Relaxed structures from a DFT study of As on C's site in B4C (Cm)

They can include metastable forms and reference structures, such as a clean host or a free molecule. Learned potentials proposed many of the starting structures, and made any amorphous part.

A periodic cell (AsB96C23, atomic moments summing to 0.6 μB), relaxed in r2SCAN:
120
Lattice="-4.8622 0 8.8409 -8.7521 -5.594 -0.0004 8.7521 -5.594 0.0004" pbc="T T T"
B -4.348 -8.413 0.032
C -2.627 -8.402 0.011
B -0.003 -5.608 0.027
C 1.731 -5.603 0.006
B -4.352 -2.796 0.031
C -2.629 -2.8 0.003
B 0.923 -9.759 0.465
B 0.872 -4.174 0.545
B 0.926 -1.47 0.459
B -3.481 -6.975 0.567
B 0.869 -7.042 0.555
B 5.262 -6.955 0.557
B 5.272 -4.25 0.558
B -3.479 -4.236 0.556
B -0.512 -10.279 1.333
B -6.311 -6.528 1.29
B -6.309 -4.709 1.28
B -0.521 -0.952 1.336
B -1.964 -9.307 1.376
B -4.914 -7.506 1.439
B -1.978 -7.506 1.386
B 2.377 -6.512 1.378
B 2.383 -4.707 1.37
B -4.916 -3.708 1.436
B -1.981 -3.706 1.377
B -1.975 -1.909 1.359
B 3.816 -7.488 1.458
B -0.568 -6.511 1.466
B -0.568 -4.698 1.457
B 3.82 -3.719 1.46
B -7.708 -4.161 2.176
B 1.031 -1.477 2.18
B -3.423 -6.984 2.309
B 0.932 -7.047 2.309
B -3.422 -4.226 2.3
B 0.938 -4.186 2.299
B 5.334 -4.229 2.305
B -3.421 -1.381 2.306
B -8.55 -5.637 2.58
B -6.844 -5.612 2.704
B -2.543 -8.397 2.84
B 1.807 -5.611 2.815
B -2.548 -2.803 2.821
B -4.348 -8.404 2.928
B 0.016 -5.615 2.933
B -4.354 -2.81 2.924
C 1.025 -8.436 3.089
C -3.307 -5.601 3.126
C 5.402 -5.602 3.129
C 1.059 -2.788 3.101
B -0.317 -8.715 3.641
B -4.647 -5.602 3.609
B 4.056 -5.603 3.586
B -0.281 -2.806 3.602
C -6.001 -5.606 4.08
C 2.736 -5.603 4.118
C -1.617 -2.82 4.125
C -1.651 -8.351 4.166
As -9.309 -5.437 4.27
C -5.091 -8.4 4.415
B 1.897 -8.417 4.424
C -0.707 -5.603 4.426
C -5.101 -2.813 4.406
B 1.923 -2.8 4.439
B -2.445 -5.595 4.455
B 6.184 -5.584 4.506
B -5.959 -6.962 4.962
B -1.567 -7.009 4.972
B 2.791 -6.977 4.955
B -5.964 -4.246 4.959
B -1.567 -4.178 4.977
B 2.793 -4.237 4.966
B -1.631 -1.516 5.047
B -1.785 -9.602 5.106
B -4.469 -9.295 5.808
B -4.442 -7.493 5.783
B -0.06 -6.498 5.794
B -0.061 -4.703 5.794
B -4.446 -3.715 5.775
B -4.454 -1.922 5.782
B -7.384 -7.504 5.907
B 1.359 -7.485 5.872
B -8.814 -6.573 5.916
B -3.012 -6.498 5.889
B -3.014 -4.686 5.884
B -7.381 -3.679 5.93
B 1.355 -3.709 5.878
B -3.037 -0.945 5.907
B -3.082 -10.291 5.958
B -8.802 -4.609 6.002
B -5.873 -6.971 6.717
B -1.491 -7.012 6.724
B 2.877 -6.98 6.699
B -5.869 -4.23 6.715
B -1.492 -4.18 6.726
B 2.863 -4.221 6.709
B -1.543 -9.754 6.79
B -1.522 -1.448 6.764
B -5.005 -8.389 7.229
B -0.615 -5.597 7.244
B -4.994 -2.813 7.219
B -9.37 -5.608 7.293
B -6.783 -8.403 7.359
B -11.171 -5.62 7.362
B -2.414 -5.598 7.359
B -6.771 -2.792 7.357
C -5.741 -5.6 7.546
C 3.021 -5.604 7.5
C -1.357 -8.367 7.582
C -1.338 -2.823 7.569
B -2.7 -8.353 8.03
B -7.077 -5.606 8.04
B 1.685 -5.605 8
B -2.686 -2.845 8.01
C -4.045 -8.378 8.494
C 0.352 -5.601 8.525
C -4.032 -2.841 8.482
C -8.409 -5.609 8.564
C -11.852 -5.626 8.788
B -4.826 -0.02 8.78

A periodic cell (AsB96C23, charge +1), relaxed in HSE06:
120
Lattice="-4.8622 0 8.8409 -8.7521 -5.594 -0.0004 8.7521 -5.594 0.0004" pbc="T T T"
B -4.354 -8.403 0.008
B -0.001 -5.597 0.004
B -4.354 -2.79 0.007
B 0.914 -9.743 0.45
B 0.916 -1.449 0.449
B -3.488 -6.964 0.536
B 0.868 -7.028 0.528
B 5.262 -6.95 0.531
B -3.487 -4.227 0.535
B 0.867 -4.163 0.528
B 5.263 -4.241 0.531
B -0.531 -10.26 1.32
B -1.982 -9.294 1.341
B -6.322 -6.504 1.276
B -6.321 -4.691 1.274
B -1.981 -1.901 1.338
B -0.531 -0.929 1.321
B -4.921 -7.492 1.418
B -1.989 -7.496 1.351
B 3.815 -7.481 1.435
B -0.573 -6.501 1.438
B 2.378 -6.498 1.353
B -0.572 -4.688 1.436
B 2.378 -4.696 1.351
B -4.922 -3.697 1.419
B -1.99 -3.699 1.353
B 3.815 -3.708 1.438
B 1.015 -9.74 2.174
B 1.015 -1.451 2.173
B -3.429 -6.972 2.279
B 0.936 -7.019 2.277
B 5.329 -6.971 2.279
B -3.428 -4.22 2.278
B 0.937 -4.171 2.277
B 5.329 -4.22 2.278
B -8.569 -5.596 2.575
B -6.851 -5.595 2.694
B -2.553 -8.388 2.796
B 1.807 -5.595 2.798
B -2.553 -2.802 2.795
B -4.353 -8.392 2.906
B 0.015 -5.596 2.914
B -4.353 -2.8 2.905
C 1.059 -8.42 3.083
C -3.305 -5.596 3.103
C 5.405 -5.596 3.097
C 1.059 -2.77 3.083
B 4.053 -5.596 3.549
B -0.286 -8.352 3.569
B -4.648 -5.596 3.585
B -0.287 -2.838 3.568
C -1.624 -8.354 4.103
C -6.004 -5.596 4.063
C 2.737 -5.595 4.096
C -1.625 -2.837 4.102
As -9.324 -5.596 4.281
C -5.093 -8.389 4.394
B 1.926 -8.401 4.42
B -2.445 -5.597 4.43
C -0.71 -5.595 4.41
C -5.093 -2.802 4.393
B 1.926 -2.792 4.42
B 6.165 -5.598 4.475
B -5.954 -6.955 4.942
B 2.8 -6.964 4.942
B -5.952 -4.238 4.941
B 2.802 -4.228 4.941
B -1.665 -9.645 5.025
B -1.566 -7.005 4.958
B -1.568 -4.187 4.958
B -1.664 -1.546 5.022
B -4.457 -9.283 5.772
B -4.441 -7.489 5.758
B -0.059 -6.494 5.776
B -0.058 -4.701 5.774
B -4.442 -3.707 5.759
B -4.457 -1.913 5.77
B -3.049 -10.272 5.894
B -7.367 -7.51 5.897
B 1.366 -7.481 5.856
B -8.788 -6.58 5.939
B -3.012 -6.5 5.866
B -3.012 -4.689 5.864
B -8.788 -4.613 5.937
B -7.367 -3.679 5.898
B 1.366 -3.708 5.858
B -3.05 -0.918 5.896
B -1.517 -9.747 6.745
B -5.865 -6.967 6.698
B -1.489 -7.011 6.704
B 2.879 -6.974 6.685
B -5.865 -4.224 6.697
B -1.49 -4.179 6.705
B 2.879 -4.218 6.684
B -1.517 -1.444 6.743
B -4.995 -8.385 7.205
B -0.613 -5.595 7.224
B -4.995 -2.806 7.204
B -6.773 -8.402 7.339
B -11.165 -5.596 7.335
B -9.376 -5.594 7.273
B -2.413 -5.596 7.339
B -6.773 -2.789 7.339
C -1.349 -8.372 7.547
C -5.736 -5.596 7.525
C 3.025 -5.596 7.481
C -1.348 -2.818 7.546
B -2.694 -8.342 8.001
B -7.074 -5.596 8.02
B 1.685 -5.595 7.978
B -2.694 -2.849 7.999
C -4.039 -8.367 8.475
C -8.413 -5.595 8.537
C 0.35 -5.595 8.504
C -4.039 -2.824 8.475
C -7.497 -8.396 8.826
C -11.861 -5.595 8.776
C -3.136 -5.595 8.83
B 3.922 -5.597 8.765
C -7.497 -2.794 8.826

A periodic cell (AsB96C23, net moment 1 μB), relaxed in HSE06:
120
Lattice="-4.8622 0 8.8409 -8.7521 -5.594 -0.0004 8.7521 -5.594 0.0004" pbc="T T T"
B -4.351 -8.394 0.033
C -2.632 -8.386 0.007
B -0.001 -5.581 0.028
C 1.728 -5.582 0.011
B -4.346 -2.778 0.032
C -2.629 -2.784 0.015
B 0.928 -9.718 0.456
B 0.875 -7.011 0.545
B 0.925 -1.426 0.464
B -3.481 -6.952 0.557
B 5.272 -6.939 0.559
B -3.478 -4.211 0.564
B 5.265 -4.231 0.555
B 0.866 -4.145 0.557
B -0.518 -10.231 1.329
B -6.312 -6.479 1.28
B -6.312 -4.663 1.286
B -0.51 -0.902 1.335
B -1.978 -9.281 1.361
B -4.915 -7.476 1.434
B -1.984 -7.485 1.375
B 2.38 -6.48 1.373
B 2.373 -4.676 1.377
B -4.913 -3.677 1.442
B -1.98 -3.683 1.388
B -1.966 -1.885 1.373
B 3.82 -7.465 1.457
B -0.567 -6.487 1.459
B -0.568 -4.674 1.463
B 3.817 -3.695 1.462
B 1.031 -9.707 2.177
B -7.708 -7.023 2.175
B -3.421 -9.805 2.304
B -3.424 -6.962 2.301
B 0.938 -6.999 2.297
B 5.333 -6.958 2.306
B -3.42 -4.203 2.306
B 0.928 -4.137 2.312
B -8.548 -5.545 2.574
B -6.844 -5.572 2.703
B -2.549 -8.383 2.822
B 1.805 -5.573 2.817
B -2.542 -2.787 2.84
B -4.353 -8.379 2.926
B 0.015 -5.573 2.935
B -4.349 -2.784 2.928
C 1.063 -8.398 3.099
C -3.304 -5.586 3.126
C 5.404 -5.586 3.128
C 1.024 -2.746 3.093
B -0.28 -8.38 3.598
B -4.647 -5.585 3.609
B 4.055 -5.586 3.581
B -0.319 -2.462 3.646
C -1.617 -8.368 4.126
C -6.003 -5.583 4.081
C 2.734 -5.584 4.119
C -1.653 -2.839 4.171
As -9.314 -5.758 4.261
C -5.103 -8.373 4.41
B 1.924 -8.391 4.439
C -0.71 -5.585 4.431
C -5.094 -2.788 4.418
B 1.899 -2.774 4.425
B -2.443 -5.596 4.457
B 6.186 -5.609 4.505
B -1.629 -9.676 5.047
B -1.564 -7.01 4.977
B 2.791 -6.954 4.967
B -5.966 -6.945 4.96
B -5.956 -4.227 4.961
B -1.571 -4.183 4.975
B 2.794 -4.21 4.954
B -1.781 -1.586 5.106
B -4.456 -9.269 5.783
B -4.449 -7.478 5.774
B -0.064 -6.488 5.796
B -0.062 -4.696 5.794
B -4.445 -3.698 5.784
B -4.472 -1.899 5.804
B -3.035 -10.243 5.906
B -7.38 -7.508 5.928
B 1.355 -7.479 5.877
B -3.013 -6.501 5.889
B -3.012 -4.692 5.888
B -8.814 -4.628 5.909
B -7.384 -3.684 5.908
B 1.36 -3.702 5.875
B -8.808 -6.588 6.002
B -3.081 -0.898 5.96
B -5.869 -6.958 6.716
B -1.49 -7.009 6.725
B 2.863 -6.968 6.709
B -5.873 -4.217 6.715
B -1.492 -4.178 6.726
B 2.88 -4.207 6.697
B -1.519 -9.744 6.762
B -1.546 -1.434 6.792
B -4.994 -8.373 7.219
B -0.614 -5.591 7.245
B -5.006 -2.798 7.228
B -9.371 -5.582 7.292
B -6.771 -8.397 7.358
B -11.171 -5.57 7.362
B -2.414 -5.592 7.362
B -6.784 -2.786 7.36
C -5.737 -5.587 7.546
C 3.025 -5.584 7.498
C -1.332 -8.369 7.567
C -1.354 -2.822 7.582
B -2.683 -8.343 8.003
B -7.076 -5.582 8.037
B 1.687 -5.582 7.998
B -2.7 -2.835 8.028
C -4.028 -8.343 8.481
C 0.352 -5.585 8.527
C -4.046 -2.807 8.494
C -8.41 -5.578 8.563
B -4.824 -11.17 8.779
C -11.853 -5.56 8.791

A periodic cell (AsB96C23, charge -1), relaxed in HSE06:
120
Lattice="-4.8622 0 8.8409 -8.7521 -5.594 -0.0004 8.7521 -5.594 0.0004" pbc="T T T"
B -4.358 -8.394 0.007
B 0.9 -9.738 0.47
B 0.858 -7.019 0.515
B 5.26 -6.957 0.52
B -3.487 -6.944 0.535
B -3.487 -4.25 0.524
B 0.85 -4.172 0.523
B 5.255 -4.232 0.527
B 0.902 -1.435 0.479
B -1.996 -9.287 1.35
B -2.003 -7.492 1.344
B -6.335 -6.492 1.291
B 2.369 -6.495 1.347
B -6.333 -4.683 1.283
B 2.368 -4.699 1.346
B -1.989 -1.899 1.345
B -0.542 -10.258 1.362
B -4.931 -7.487 1.413
B 3.808 -7.48 1.413
B -0.587 -6.502 1.434
B -0.586 -4.689 1.435
B -4.925 -3.691 1.407
B -1.997 -3.697 1.355
B 3.802 -3.703 1.429
B -0.543 -0.916 1.367
B 1.001 -9.739 2.195
B 1.003 -1.435 2.205
B -3.444 -6.967 2.272
B 0.927 -7.019 2.276
B 5.314 -6.964 2.265
B -3.435 -4.209 2.272
B 0.93 -4.172 2.274
B 5.311 -4.216 2.267
B -8.59 -5.589 2.66
B -6.86 -5.584 2.712
B -2.58 -8.372 2.78
B 1.813 -5.595 2.797
B -2.561 -2.789 2.795
B -4.373 -8.393 2.896
B 0.014 -5.593 2.906
B -4.361 -2.786 2.89
C 1.029 -8.415 3.107
C -3.307 -5.586 3.101
C 5.395 -5.59 3.055
C 1.049 -2.777 3.091
B -0.328 -8.383 3.602
B -4.646 -5.596 3.587
B -0.296 -2.774 3.584
B 4.108 -5.608 3.663
C -1.682 -8.32 4.085
C -5.995 -5.589 4.075
C 2.739 -5.593 4.101
C -1.631 -2.798 4.105
C -5.107 -8.388 4.393
B 1.925 -8.394 4.432
B -2.44 -5.575 4.425
C -0.707 -5.585 4.404
As -9.237 -5.404 4.446
C -5.094 -2.784 4.383
B 1.915 -2.799 4.429
B 6.117 -5.575 4.462
B -5.963 -6.958 4.95
B -1.579 -6.991 4.947
B 2.796 -6.954 4.949
B 2.792 -4.235 4.95
B -1.802 -9.644 4.967
B -5.906 -4.217 4.951
B -1.557 -4.161 4.953
B -1.644 -1.461 4.999
B -4.473 -9.279 5.77
B -4.45 -7.484 5.754
B -0.065 -6.498 5.773
B -0.058 -4.704 5.772
B -4.396 -3.669 5.756
B -4.446 -1.888 5.754
B -3.102 -10.286 5.864
B -7.377 -7.549 5.915
B 1.372 -7.485 5.865
B -3.017 -6.486 5.859
B -2.994 -4.672 5.856
B -7.284 -3.676 5.937
B 1.372 -3.726 5.868
B -3.08 -0.889 5.861
B -8.79 -6.632 5.998
B -8.35 -4.906 6.257
B -1.496 -7.013 6.696
B 2.889 -6.964 6.693
B -5.862 -6.944 6.7
B -10.145 -4.175 6.653
B -5.759 -4.211 6.699
B -1.487 -4.178 6.702
B 2.878 -4.213 6.696
B -1.533 -1.439 6.745
B -4.992 -8.375 7.206
B -0.621 -5.597 7.219
B -4.948 -2.783 7.2
B -6.769 -8.398 7.348
B -11.212 -5.582 7.316
B -2.423 -5.595 7.333
B -6.724 -2.78 7.349
B -9.476 -5.631 7.369
C -1.327 -8.393 7.504
C -5.791 -5.572 7.505
C 3.026 -5.59 7.502
B -7.309 -5.486 7.544
C -1.352 -2.828 7.544
B -2.674 -8.409 7.961
B 1.681 -5.59 7.98
B -2.688 -2.818 8.011
C -4.018 -8.371 8.472
C 0.344 -5.592 8.498
C -4.028 -2.806 8.498
C -8.434 -5.614 8.568
B -4.846 -11.183 8.801
C -7.5 -8.384 8.829
C -11.883 -5.586 8.784
B -4.945 -5.599 8.829
C -3.163 -5.593 8.821
B -9.214 -2.798 8.829
C -7.481 -2.804 8.826

A periodic cell (AsB96C23, charge +1), relaxed in DD-RSH-CAM:
120
Lattice="-4.8622 0 8.8409 -8.7521 -5.594 -0.0004 8.7521 -5.594 0.0004" pbc="T T T"
B -4.354 -8.403 0.007
B -0.001 -5.597 0.002
B -4.354 -2.79 0.006
B 0.914 -9.741 0.449
B 0.916 -1.451 0.448
B -3.489 -6.963 0.536
B 0.867 -7.03 0.527
B 5.261 -6.949 0.531
B -3.487 -4.228 0.535
B 0.866 -4.161 0.528
B 5.263 -4.243 0.53
B -0.532 -10.259 1.319
B -1.981 -9.295 1.341
B -6.322 -6.504 1.275
B -6.321 -4.691 1.273
B -1.981 -1.901 1.337
B -0.532 -0.931 1.32
B -4.922 -7.492 1.417
B -1.989 -7.496 1.351
B 3.815 -7.48 1.435
B -0.573 -6.501 1.438
B 2.378 -6.498 1.353
B -0.573 -4.688 1.436
B 2.379 -4.696 1.351
B -4.922 -3.698 1.419
B -1.99 -3.699 1.353
B 3.815 -3.708 1.438
B 1.015 -9.739 2.175
B 1.016 -1.453 2.174
B -3.428 -6.97 2.28
B 0.937 -7.021 2.277
B 5.329 -6.97 2.28
B -3.427 -4.221 2.278
B 0.937 -4.17 2.278
B 5.329 -4.221 2.279
B -8.568 -5.596 2.573
B -6.851 -5.595 2.695
B -2.553 -8.388 2.798
B 1.807 -5.595 2.799
B -2.553 -2.802 2.797
B -4.354 -8.392 2.908
B 0.014 -5.596 2.917
B -4.354 -2.8 2.907
C 1.06 -8.421 3.083
C -3.304 -5.596 3.103
C 5.405 -5.596 3.096
C 1.06 -2.77 3.083
B 4.053 -5.596 3.548
B -0.286 -8.354 3.569
B -4.647 -5.596 3.586
B -0.287 -2.836 3.569
C -1.625 -8.353 4.103
C -6.004 -5.595 4.062
C 2.736 -5.595 4.096
C -1.625 -2.838 4.102
As -9.324 -5.596 4.281
C -5.093 -8.389 4.393
B 1.926 -8.401 4.419
B -2.445 -5.597 4.429
C -0.71 -5.595 4.409
C -5.093 -2.801 4.392
B 1.926 -2.792 4.419
B 6.164 -5.598 4.473
B -5.954 -6.953 4.942
B 2.799 -6.962 4.941
B -5.953 -4.239 4.941
B 2.801 -4.229 4.941
B -1.666 -9.643 5.025
B -1.566 -7.006 4.958
B -1.569 -4.186 4.958
B -1.665 -1.548 5.021
B -4.457 -9.283 5.772
B -4.441 -7.489 5.757
B -0.058 -6.494 5.776
B -0.058 -4.701 5.774
B -4.442 -3.707 5.759
B -4.457 -1.912 5.769
B -3.05 -10.271 5.894
B -7.367 -7.51 5.897
B 1.365 -7.48 5.856
B -8.787 -6.581 5.94
B -3.013 -6.501 5.866
B -3.013 -4.689 5.864
B -8.787 -4.612 5.938
B -7.367 -3.679 5.898
B 1.365 -3.709 5.858
B -3.051 -0.919 5.896
B -1.517 -9.746 6.746
B -5.864 -6.966 6.699
B -1.488 -7.013 6.705
B 2.879 -6.972 6.685
B -5.864 -4.225 6.697
B -1.489 -4.178 6.705
B 2.879 -4.219 6.685
B -1.517 -1.445 6.744
B -4.994 -8.385 7.206
B -0.612 -5.595 7.226
B -4.994 -2.806 7.206
B -6.774 -8.403 7.342
B -11.166 -5.596 7.337
B -9.376 -5.594 7.275
B -2.413 -5.596 7.342
B -6.774 -2.789 7.341
C -1.347 -8.372 7.547
C -5.735 -5.596 7.525
C 3.027 -5.596 7.481
C -1.347 -2.818 7.546
B -2.693 -8.341 8.002
B -7.074 -5.596 8.019
B 1.686 -5.595 7.978
B -2.693 -2.849 7.999
C -4.039 -8.367 8.474
C -8.413 -5.595 8.537
C 0.35 -5.595 8.504
C -4.039 -2.824 8.473
C -7.497 -8.396 8.825
C -11.861 -5.595 8.774
C -3.136 -5.595 8.829
B 3.922 -5.597 8.764
C -7.497 -2.794 8.825

A periodic cell (AsB96C23, net moment 1 μB), relaxed in DD-RSH-CAM:
120
Lattice="-4.8622 0 8.8409 -8.7521 -5.594 -0.0004 8.7521 -5.594 0.0004" pbc="T T T"
B -4.351 -8.394 0.031
C -2.632 -8.386 0.006
B -0.001 -5.581 0.027
C 1.727 -5.581 0.01
B -4.346 -2.778 0.03
C -2.629 -2.783 0.014
B 0.928 -9.716 0.455
B 0.874 -7.013 0.544
B 0.925 -1.427 0.464
B -3.482 -6.95 0.557
B 5.271 -6.937 0.559
B -3.479 -4.212 0.564
B 5.264 -4.233 0.555
B 0.865 -4.144 0.557
B -0.519 -10.23 1.329
B -6.312 -6.48 1.279
B -6.312 -4.662 1.285
B -0.511 -0.903 1.335
B -1.978 -9.281 1.361
B -4.916 -7.476 1.434
B -1.984 -7.485 1.375
B 2.38 -6.48 1.373
B 2.373 -4.676 1.377
B -4.914 -3.678 1.441
B -1.98 -3.684 1.387
B -1.966 -1.884 1.373
B 3.819 -7.464 1.456
B -0.568 -6.488 1.459
B -0.569 -4.674 1.463
B 3.816 -3.696 1.462
B 1.032 -9.705 2.177
B -7.707 -7.024 2.176
B -3.42 -9.806 2.304
B -3.423 -6.96 2.302
B 0.939 -7 2.298
B 5.334 -6.957 2.307
B -3.42 -4.205 2.307
B 0.928 -4.135 2.313
B -8.548 -5.545 2.573
B -6.844 -5.572 2.704
B -2.549 -8.382 2.823
B 1.805 -5.573 2.818
B -2.542 -2.787 2.842
B -4.354 -8.378 2.928
B 0.014 -5.573 2.937
B -4.35 -2.784 2.93
C 1.064 -8.399 3.099
C -3.303 -5.586 3.126
C 5.404 -5.586 3.127
C 1.025 -2.746 3.093
B -0.28 -8.381 3.598
B -4.646 -5.585 3.61
B 4.054 -5.586 3.58
B -0.319 -2.462 3.647
C -1.618 -8.368 4.126
C -6.003 -5.583 4.08
C 2.733 -5.584 4.118
C -1.653 -2.84 4.17
As -9.314 -5.756 4.261
C -5.103 -8.373 4.409
B 1.924 -8.391 4.438
C -0.71 -5.585 4.429
C -5.094 -2.788 4.416
B 1.899 -2.775 4.424
B -2.443 -5.597 4.456
B 6.185 -5.609 4.504
B -1.63 -9.674 5.046
B -1.564 -7.011 4.977
B 2.791 -6.952 4.966
B -5.967 -6.944 4.96
B -5.956 -4.228 4.96
B -1.571 -4.181 4.974
B 2.793 -4.211 4.954
B -1.782 -1.587 5.105
B -4.456 -9.269 5.783
B -4.449 -7.478 5.774
B -0.063 -6.488 5.796
B -0.062 -4.695 5.793
B -4.445 -3.699 5.783
B -4.472 -1.899 5.803
B -3.036 -10.242 5.907
B -7.38 -7.508 5.928
B 1.355 -7.478 5.877
B -3.014 -6.502 5.889
B -3.013 -4.691 5.888
B -8.813 -4.627 5.909
B -7.384 -3.685 5.908
B 1.36 -3.703 5.875
B -8.807 -6.589 6.003
B -3.082 -0.898 5.96
B -5.868 -6.957 6.717
B -1.489 -7.011 6.726
B 2.864 -6.967 6.71
B -5.872 -4.218 6.716
B -1.491 -4.176 6.727
B 2.881 -4.209 6.697
B -1.518 -9.742 6.762
B -1.546 -1.436 6.793
B -4.994 -8.373 7.22
B -0.614 -5.591 7.247
B -5.005 -2.798 7.229
B -9.372 -5.582 7.294
B -6.772 -8.398 7.361
B -11.172 -5.57 7.364
B -2.415 -5.592 7.364
B -6.784 -2.786 7.362
C -5.737 -5.587 7.546
C 3.026 -5.584 7.497
C -1.33 -8.369 7.567
C -1.353 -2.822 7.582
B -2.682 -8.342 8.003
B -7.076 -5.582 8.037
B 1.688 -5.582 7.998
B -2.699 -2.835 8.028
C -4.028 -8.343 8.48
C 0.353 -5.585 8.526
C -4.047 -2.807 8.493
C -8.411 -5.578 8.563
B -4.823 -11.17 8.778
C -11.853 -5.559 8.789

A periodic cell (AsB96C23, charge -1), relaxed in DD-RSH-CAM:
120
Lattice="-4.8622 0 8.8409 -8.7521 -5.594 -0.0004 8.7521 -5.594 0.0004" pbc="T T T"
B -4.357 -8.394 0.006
B 0.899 -9.737 0.469
B 0.858 -7.02 0.515
B 5.26 -6.955 0.519
B -3.487 -6.943 0.535
B -3.487 -4.252 0.525
B 0.849 -4.171 0.522
B 5.255 -4.233 0.527
B 0.902 -1.437 0.479
B -1.995 -9.287 1.35
B -2.003 -7.492 1.344
B -6.334 -6.493 1.29
B 2.369 -6.495 1.347
B -6.333 -4.683 1.282
B 2.368 -4.698 1.346
B -1.989 -1.899 1.344
B -0.543 -10.257 1.362
B -4.932 -7.486 1.412
B 3.807 -7.479 1.413
B -0.588 -6.503 1.434
B -0.587 -4.688 1.435
B -4.925 -3.692 1.406
B -1.996 -3.698 1.355
B 3.802 -3.703 1.429
B -0.544 -0.918 1.366
B 1.002 -9.738 2.195
B 1.004 -1.437 2.205
B -3.444 -6.965 2.273
B 0.927 -7.021 2.277
B 5.315 -6.962 2.266
B -3.435 -4.21 2.273
B 0.931 -4.171 2.275
B 5.312 -4.217 2.268
B -8.59 -5.59 2.659
B -6.86 -5.584 2.713
B -2.58 -8.372 2.781
B 1.814 -5.595 2.798
B -2.561 -2.789 2.796
B -4.374 -8.393 2.898
B 0.013 -5.593 2.909
B -4.362 -2.786 2.892
C 1.029 -8.416 3.107
C -3.306 -5.586 3.101
C 5.396 -5.59 3.055
C 1.05 -2.777 3.091
B -0.328 -8.385 3.602
B -4.646 -5.596 3.587
B -0.296 -2.772 3.585
B 4.108 -5.609 3.663
C -1.683 -8.318 4.085
C -5.996 -5.589 4.074
C 2.739 -5.593 4.1
C -1.632 -2.799 4.105
C -5.107 -8.387 4.392
B 1.925 -8.394 4.43
B -2.44 -5.575 4.423
C -0.708 -5.585 4.403
As -9.238 -5.404 4.446
C -5.095 -2.784 4.381
B 1.915 -2.799 4.428
B 6.121 -5.574 4.46
B -5.964 -6.956 4.949
B -1.58 -6.992 4.947
B 2.795 -6.953 4.948
B 2.792 -4.237 4.949
B -1.803 -9.64 4.967
B -5.907 -4.218 4.95
B -1.558 -4.16 4.952
B -1.644 -1.464 4.999
B -4.472 -9.28 5.769
B -4.45 -7.483 5.753
B -0.065 -6.498 5.773
B -0.058 -4.703 5.772
B -4.396 -3.669 5.755
B -4.445 -1.887 5.753
B -3.102 -10.285 5.863
B -7.377 -7.549 5.916
B 1.37 -7.484 5.864
B -3.018 -6.487 5.859
B -2.995 -4.671 5.856
B -7.285 -3.676 5.936
B 1.372 -3.727 5.868
B -3.081 -0.889 5.86
B -8.79 -6.634 5.999
B -8.349 -4.906 6.256
B -1.496 -7.014 6.697
B 2.889 -6.963 6.693
B -5.861 -6.943 6.7
B -10.143 -4.174 6.654
B -5.759 -4.213 6.699
B -1.487 -4.176 6.702
B 2.879 -4.215 6.697
B -1.533 -1.44 6.746
B -4.991 -8.375 7.208
B -0.621 -5.597 7.221
B -4.948 -2.783 7.201
B -11.212 -5.582 7.318
B -2.424 -5.595 7.336
B -6.769 -8.398 7.35
B -9.475 -5.631 7.372
B -6.725 -2.78 7.351
C -1.325 -8.393 7.504
C -5.79 -5.572 7.506
C 3.027 -5.59 7.501
B -7.308 -5.487 7.547
C -1.351 -2.828 7.544
B -2.673 -8.409 7.962
B 1.682 -5.59 7.98
B -2.687 -2.819 8.012
C -4.018 -8.371 8.471
C 0.344 -5.592 8.497
C -4.028 -2.806 8.497
C -8.434 -5.614 8.568
C -7.5 -8.383 8.828
C -11.883 -5.586 8.782
B -4.946 -5.599 8.828
C -3.163 -5.593 8.82
B 3.906 -5.589 8.8
B -9.214 -2.798 8.828
C -7.481 -2.804 8.825
